Relaxed crystal structures

MnFeSi3 (P-4c2), relaxed in r2SCAN:
{"group": "P-4c2", "cell": {"a": 5.409, "c": 8.324}, "sites": [["Mn", "2c", 0, 0, 0], ["Mn", "2b", 0.5, 0.5, 0.25], ["Fe", "4i", 0, 0.5, 0.1316], ["Si", "4e", 0.1695, 0.1695, 0.25], ["Si", "8j", 0.3428, 0.1948, 0.5913]]}

MnFeSi4 (Cmce), relaxed in r2SCAN:
{"group": "Cmce", "cell": {"a": 9.871, "b": 7.787, "c": 7.849}, "sites": [["Mn", "8d", 0.2106, 0, 0], ["Fe", "8f", 0.5, 0.3104, 0.1879], ["Si", "16g", 0.1259, 0.2752, 0.0495], ["Si", "16g", 0.3741, 0.0493, 0.2247]]}

Fe2AlSi3 (P21/c), relaxed in r2SCAN:
{"group": "P2_1/c", "cell": {"a": 6.351, "b": 7.934, "c": 7.846, "beta": 128.28}, "sites": [["Fe", "4e", 0.4313, -0.0007, 0.2135], ["Fe", "4e", 0.0215, 0.1781, 0.8247], ["Si", "4e", 0.2593, 0.0502, 0.4004], ["Si", "4e", 0.7397, 0.0532, 0.1451], ["Al", "4e", 0.7562, 0.2213, 0.4256], ["Si", "4e", 0.2652, 0.2244, 0.6784]]}

MnFe3GeSi3 (R3), relaxed in r2SCAN:
{"group": "R3", "cell": {"a": 6.361, "c": 8.004}, "sites": [["Mn", "3a", 0, 0, 0.137], ["Fe", "9b", 0.3447, 0.4182, 0.2769], ["Ge", "3a", 0, 0, 0.8339], ["Si", "9b", 0.9625, 0.2265, 0.3814]]}

CrFe3Si4 (R3), relaxed in r2SCAN:
{"group": "R3", "cell": {"a": 6.327, "c": 7.805}, "sites": [["Cr", "3a", 0, 0, 0.137], ["Fe", "9b", 0.352, 0.4169, 0.2867], ["Si", "3a", 0, 0, 0.8336], ["Si", "9b", 0.9673, 0.2321, 0.3886]]}

CrFe3Si4 (P21), relaxed in r2SCAN:
{"group": "P2_1", "cell": {"a": 8.964, "b": 4.497, "c": 4.471, "beta": 89.83}, "sites": [["Cr", "2a", 0.0697, 0.137, 0.8954], ["Fe", "2a", 0.5696, 0.1259, 0.884], ["Fe", "2a", 0.317, 0.3506, 0.6152], ["Fe", "2a", 0.8203, 0.3662, 0.6106], ["Si", "2a", 0.4226, 0.8348, 0.5951], ["Si", "2a", 0.9227, 0.8456, 0.5914], ["Si", "2a", 0.1786, 0.6509, 0.9078], ["Si", "2a", 0.6645, 0.6415, 0.9032]]}

CrFe3Si4 (Im-3m), relaxed in r2SCAN:
{"group": "Im-3m", "cell": {"a": 5.515}, "sites": [["Cr", "2a", 0, 0, 0], ["Fe", "6b", 0, 0.5, 0.5], ["Si", "8c", 0.25, 0.25, 0.25]]}
